Relaxed structures: Cmcm ZrSi2(010) on I-42m Cu2CdSnS4(001)

5 cells of ZrSi2(010) on 2 of Cu2CdSnS4(001), with [10-2] along [110]; the film is strained by −4.0% and −4.5% in the plane and +4.0% along its normal. The learned potential PET-MAD placed the film on the substrate, for up to three pairs of terminations. DFT then relaxed up to 6 Å on each side of the interface, with the rest of the substrate held and the rest of the film rigid, and the same atoms of each slab alone.

The interface (10 Cd, 20 Cu, 40 S, 40 Si, 10 Sn and 20 Zr atoms), relaxed in r2SCAN+rVV10:
140
Lattice="5.559 5.559 0 -5.559 5.559 0 0 0 53.76" pbc="T T F"
Cu 0.001 2.786 6.781
Cu 0.001 8.345 6.781
S -3.994 4.215 6.86
S 1.565 4.215 6.86
S -1.553 6.904 6.86
S 4.006 6.904 6.86
Sn -2.776 2.78 8.395
Cd -5.557 5.559 8.366
Cd 0.002 5.559 8.366
Sn -2.776 8.339 8.395
S -1.428 4.121 9.922
S -4.121 6.993 9.922
S 1.438 6.993 9.922
S -1.428 9.68 9.922
Cu 0.003 2.775 11.097
Cu -2.775 5.553 11.094
Cu 2.784 5.553 11.094
Cu 0.003 8.334 11.097
S -1.342 1.342 12.294
S -4.217 4.217 12.294
S 1.342 4.217 12.294
S -1.342 6.901 12.294
Sn 0 0 13.814
Cd -2.779 2.78 13.814
Cd 2.78 2.78 13.814
Sn 0 5.559 13.814
S 1.342 1.342 15.333
S -1.342 4.217 15.333
S 4.217 4.217 15.333
S 1.342 6.901 15.333
Cu 0 2.78 16.528
Cu -2.78 5.559 16.528
Cu 2.78 5.559 16.528
Cu 0 8.338 16.528
S -1.437 1.437 17.722
S -4.122 4.122 17.722
S 1.437 4.122 17.722
S -1.437 6.996 17.722
Cd 0 0 19.242
Sn -2.779 2.78 19.242
Sn 2.78 2.78 19.242
Cd 0 5.559 19.242
S 1.437 1.437 20.762
S -1.437 4.122 20.762
S 4.122 4.122 20.762
S 1.437 6.996 20.762
Cu 0 2.78 21.956
Cu -2.78 5.559 21.956
Cu 2.78 5.559 21.956
Cu 0 8.338 21.956
S -1.342 1.342 23.151
S -4.217 4.217 23.151
S 1.342 4.217 23.151
S -1.342 6.901 23.151
Sn 0 0 24.67
Cd -2.779 2.78 24.67
Cd 2.779 2.78 24.67
Sn 0 5.559 24.67
S 1.342 1.342 26.19
S -1.342 4.217 26.19
S 4.217 4.217 26.19
S 1.342 6.901 26.19
Cu 2.904 5.69 27.348
Cu 0.017 2.801 27.412
Cu -2.891 5.437 27.357
Cu -0.012 8.326 27.409
S 1.525 4.217 28.443
S -1.597 6.999 28.446
S 1.55 9.48 28.643
S -1.426 1.525 28.657
Cd -0.115 5.525 29.786
Cd 0.042 11.011 29.847
Sn 2.793 2.879 30.079
Sn 2.766 8.159 30.552
S -0.437 3.575 31.471
S -3.682 5.852 31.803
S 3.919 5.577 31.937
S -0.191 7.091 31.857
Cu -1.205 9.001 32.081
Cu 1.41 2.496 32.26
Zr -5.351 5.67 33.811
Zr -2.009 6.717 33.781
Zr 1.284 7.846 33.78
Zr -0.837 3.458 33.922
Zr 2.498 4.602 33.955
Si 1.36 2.325 34.692
Si -3.107 4.501 34.675
Si 3.546 6.848 34.74
Si -0.882 8.969 34.706
Si 0.239 5.665 34.756
Si -0.309 1.774 36.237
Si -1.46 5.111 36.228
Si -2.553 8.427 36.226
Si 0.791 9.538 36.213
Si 1.906 6.232 36.26
Zr -2.541 2.888 37.169
Zr 0.785 4 37.162
Zr 4.133 5.099 37.16
Zr -3.669 6.21 37.18
Zr -0.33 7.328 37.17
Si 1.342 2.325 39.36
Si -0.88 3.437 39.355
Si -3.105 4.549 39.36
Si 2.455 4.548 39.355
Si -5.328 5.66 39.355
Si 0.231 5.66 39.36
Si -1.992 6.772 39.355
Si 3.566 6.772 39.36
Si 1.343 7.884 39.355
Si -0.881 8.996 39.36
Zr -0.324 1.769 41.538
Zr -1.436 5.104 41.538
Zr 1.899 6.216 41.538
Zr -2.548 8.44 41.538
Zr 0.788 9.552 41.538
Si -2.548 2.881 42.447
Si 0.788 3.993 42.447
Si 4.123 5.105 42.447
Si -3.659 6.217 42.447
Si -0.324 7.329 42.447
Si -0.879 3.435 43.991
Si 2.457 4.547 43.991
Si -5.326 5.659 43.991
Si -1.991 6.771 43.991
Si 1.345 7.883 43.991
Zr 1.343 2.322 44.829
Zr -3.104 4.546 44.829
Zr 0.232 5.657 44.829
Zr 3.567 6.769 44.829
Zr -0.88 8.993 44.829
Si -0.324 1.767 47.056
Si -2.552 2.88 47.066
Si 0.784 3.992 47.066
Si -1.435 5.103 47.056
Si 4.119 5.104 47.066
Si -3.663 6.215 47.066
Si 1.9 6.214 47.056
Si -0.328 7.327 47.066
Si -2.547 8.438 47.056
Si 0.788 9.55 47.056

The strained slab of Cmcm ZrSi2(010) alone (40 Si and 20 Zr atoms), relaxed in r2SCAN+rVV10:
60
Lattice="5.559 5.559 0 -5.559 5.559 0 0 0 26.88" pbc="T T F"
Zr -0.87 3.442 6.899
Zr 2.466 4.552 6.899
Zr -5.318 5.665 6.899
Zr -1.983 6.779 6.899
Zr 1.351 7.89 6.899
Si 1.352 2.33 7.518
Si -3.094 4.554 7.514
Si 0.241 5.665 7.513
Si 3.576 6.778 7.511
Si -0.871 9.001 7.523
Si -0.315 1.774 9.09
Si -1.426 5.11 9.09
Si 1.91 6.222 9.089
Si -2.539 8.445 9.094
Si 0.8 9.558 9.092
Zr -2.537 2.886 10.042
Zr 0.797 3.998 10.042
Zr 4.133 5.11 10.042
Zr -3.65 6.222 10.043
Zr -0.314 7.334 10.042
Si 1.353 2.331 12.222
Si -0.87 3.442 12.218
Si -3.094 4.554 12.222
Si 2.466 4.554 12.218
Si -5.317 5.666 12.218
Si 0.241 5.666 12.222
Si -1.981 6.778 12.218
Si 3.577 6.778 12.222
Si 1.354 7.889 12.218
Si -0.87 9.001 12.222
Zr -0.313 1.774 14.401
Zr -1.425 5.11 14.401
Zr 1.91 6.222 14.401
Zr -2.537 8.445 14.401
Zr 0.798 9.557 14.401
Si -2.537 2.887 15.309
Si 0.799 3.999 15.309
Si 4.134 5.11 15.309
Si -3.649 6.222 15.309
Si -0.313 7.334 15.309
Si -0.868 3.441 16.853
Si 2.467 4.553 16.853
Si -5.315 5.665 16.853
Si -1.98 6.776 16.853
Si 1.356 7.888 16.853
Zr 1.354 2.328 17.692
Zr -3.093 4.551 17.692
Zr 0.242 5.663 17.692
Zr 3.578 6.775 17.692
Zr -0.869 8.998 17.692
Si -0.313 1.773 19.919
Si -2.541 2.885 19.929
Si 0.795 3.997 19.929
Si -1.425 5.108 19.919
Si 4.13 5.109 19.929
Si -3.653 6.221 19.929
Si 1.911 6.22 19.919
Si -0.317 7.333 19.929
Si -2.536 8.443 19.919
Si 0.799 9.555 19.919

The interface (10 Cd, 20 Cu, 40 S, 40 Si, 10 Sn and 20 Zr atoms), relaxed in r2SCAN+rVV10:
140
Lattice="5.559 5.559 0 -5.559 5.559 0 0 0 56" pbc="T T F"
Cu 0.001 2.786 7.458
S -3.994 4.215 7.537
S 1.565 4.215 7.537
S -1.553 6.904 7.537
S 4.006 6.904 7.537
Cu 0.001 8.345 7.458
Cd -5.557 5.559 9.043
Cd 0.002 5.559 9.043
Sn -2.776 2.78 9.072
Sn -2.776 8.339 9.072
S -1.428 4.121 10.598
S -4.121 6.993 10.599
S 1.438 6.993 10.599
S -1.428 9.68 10.598
Cu 0.003 2.775 11.774
Cu -2.775 5.553 11.771
Cu 2.784 5.553 11.771
Cu 0.003 8.334 11.774
S -1.342 1.342 12.971
S -4.217 4.217 12.971
S 1.342 4.217 12.971
S -1.342 6.901 12.971
Sn 0 0 14.491
Cd -2.779 2.78 14.491
Cd 2.78 2.78 14.491
Sn 0 5.559 14.491
S 1.342 1.342 16.01
S -1.342 4.217 16.01
S 4.217 4.217 16.01
S 1.342 6.901 16.01
Cu 0 2.78 17.205
Cu -2.78 5.559 17.205
Cu 2.78 5.559 17.205
Cu 0 8.338 17.205
S -1.437 1.437 18.399
S -4.122 4.122 18.399
S 1.437 4.122 18.399
S -1.437 6.996 18.399
Cd 0 0 19.919
Sn -2.779 2.78 19.919
Sn 2.78 2.78 19.919
Cd 0 5.559 19.919
S 1.437 1.437 21.438
S -1.437 4.122 21.438
S 4.122 4.122 21.438
S 1.437 6.996 21.438
Cu 0 2.78 22.633
Cu -2.78 5.559 22.633
Cu 2.78 5.559 22.633
Cu 0 8.338 22.633
S -1.342 1.342 23.827
S -4.217 4.217 23.827
S 1.342 4.217 23.827
S -1.342 6.901 23.827
Sn 0 0 25.347
Cd -2.779 2.78 25.347
Cd 2.779 2.78 25.347
Sn 0 5.559 25.347
S 1.342 1.342 26.867
S -1.342 4.217 26.867
S 4.217 4.217 26.867
S 1.342 6.901 26.867
Cu 2.775 5.555 28.049
Cu -0.003 8.336 28.048
Cu -0.005 2.774 28.075
Cu -2.784 5.555 28.063
S -1.362 6.931 29.238
S 1.365 9.73 29.239
S 1.442 4.125 29.256
S 4.119 6.974 29.258
Sn -2.743 2.881 30.712
Sn -2.815 8.218 30.709
Cd -0.027 0.032 30.856
Cd 0.01 5.492 30.851
S -1.454 4.118 32.336
S 4.012 4.061 32.3
S -4.073 6.937 32.321
S 1.556 7.005 32.292
Cu -0.007 8.294 33.318
Cu -0.001 2.724 33.403
Si 1.743 7.67 34.656
Si -1.738 8.883 34.685
Si -0.572 0.946 34.77
Si 0.573 4.491 34.782
Si -2.776 5.496 35.385
Zr 1.653 2.21 35.807
Zr -1.654 3.223 35.809
Zr 2.782 5.499 35.904
Zr -0.521 6.635 35.851
Zr 0.526 9.924 35.855
Si 0.001 2.717 38.004
Si -3.331 3.821 38.009
Si 2.23 3.834 38.009
Si -1.115 4.94 37.996
Si 4.447 4.939 38.026
Si -4.441 6.053 37.997
Si 1.114 6.054 38.024
Si -2.225 7.172 38.009
Si 3.332 7.16 38.01
Si 0.001 8.276 38.012
Zr -0.555 1.05 40.206
Zr 0.557 4.385 40.206
Zr -2.779 5.497 40.206
Zr 1.668 7.72 40.206
Zr -1.667 8.832 40.206
Si 1.668 2.162 41.115
Si -1.667 3.274 41.115
Si 2.78 5.497 41.115
Si -0.555 6.609 41.115
Si 0.556 9.944 41.115
Si 0.001 2.719 42.646
Si -3.335 3.83 42.646
Si 4.448 4.942 42.646
Si 1.113 6.054 42.646
Si -2.223 7.166 42.646
Zr 2.225 3.83 43.55
Zr -1.111 4.942 43.55
Zr -4.446 6.054 43.55
Zr 3.336 7.165 43.55
Zr 0.001 8.277 43.55
Si -0.555 1.05 45.725
Si 1.668 2.162 45.727
Si -1.667 3.273 45.727
Si 0.557 4.385 45.725
Si -2.779 5.497 45.725
Si 2.78 5.497 45.727
Si -0.556 6.609 45.727
Si 1.668 7.72 45.725
Si -1.667 8.832 45.725
Si 0.556 9.944 45.727
Zr -0.002 2.716 47.88
Zr -3.338 3.827 47.88
Zr 4.445 4.939 47.88
Zr 1.11 6.051 47.88
Zr -2.226 7.163 47.88
Si 2.22 3.827 48.619
Si -1.115 4.939 48.619
Si -4.45 6.051 48.619
Si 3.332 7.162 48.619
Si -0.003 8.274 48.619

The strained slab of Cmcm ZrSi2(010) alone (40 Si and 20 Zr atoms), relaxed in r2SCAN+rVV10:
60
Lattice="5.559 5.559 0 -5.559 5.559 0 0 0 26.88" pbc="T T F"
Si -0.516 0.987 6.405
Si 0.52 4.389 6.405
Si 1.704 7.728 6.394
Si -1.699 8.765 6.394
Si -2.777 5.467 7.141
Zr 1.65 2.187 7.437
Zr -1.645 3.188 7.437
Zr 2.781 5.467 7.432
Zr -0.5 6.603 7.435
Zr 0.504 9.891 7.435
Si 0.002 2.688 9.629
Si -3.332 3.796 9.624
Si 2.226 3.807 9.61
Si -1.105 4.912 9.611
Si 4.442 4.913 9.62
Si -4.45 6.023 9.611
Si 1.121 6.022 9.62
Si -2.222 7.139 9.624
Si 3.337 7.128 9.611
Si 0.002 8.247 9.617
Zr -0.554 1.02 11.815
Zr 0.558 4.356 11.815
Zr -2.777 5.467 11.815
Zr 1.67 7.691 11.815
Zr -1.666 8.803 11.815
Si 1.67 2.132 12.723
Si -1.666 3.244 12.723
Si 2.782 5.468 12.723
Si -0.554 6.58 12.723
Si 0.558 9.915 12.723
Si 0.002 2.689 14.255
Si -3.333 3.801 14.255
Si 4.449 4.913 14.255
Si 1.114 6.025 14.255
Si -2.221 7.136 14.255
Zr 2.226 3.8 15.159
Zr -1.109 4.912 15.159
Zr -4.445 6.024 15.159
Zr 3.338 7.136 15.159
Zr 0.002 8.248 15.159
Si -0.554 1.02 17.334
Si 1.669 2.132 17.336
Si -1.666 3.244 17.336
Si 0.558 4.355 17.334
Si -2.777 5.467 17.334
Si 2.781 5.467 17.336
Si -0.554 6.579 17.336
Si 1.67 7.691 17.334
Si -1.666 8.803 17.334
Si 0.558 9.915 17.336
Zr -0.001 2.686 19.489
Zr -3.336 3.798 19.489
Zr 4.446 4.91 19.489
Zr 1.111 6.021 19.489
Zr -2.224 7.133 19.489
Si 2.222 3.798 20.228
Si -1.114 4.909 20.228
Si -4.449 6.021 20.228
Si 3.333 7.133 20.228
Si -0.002 8.245 20.228
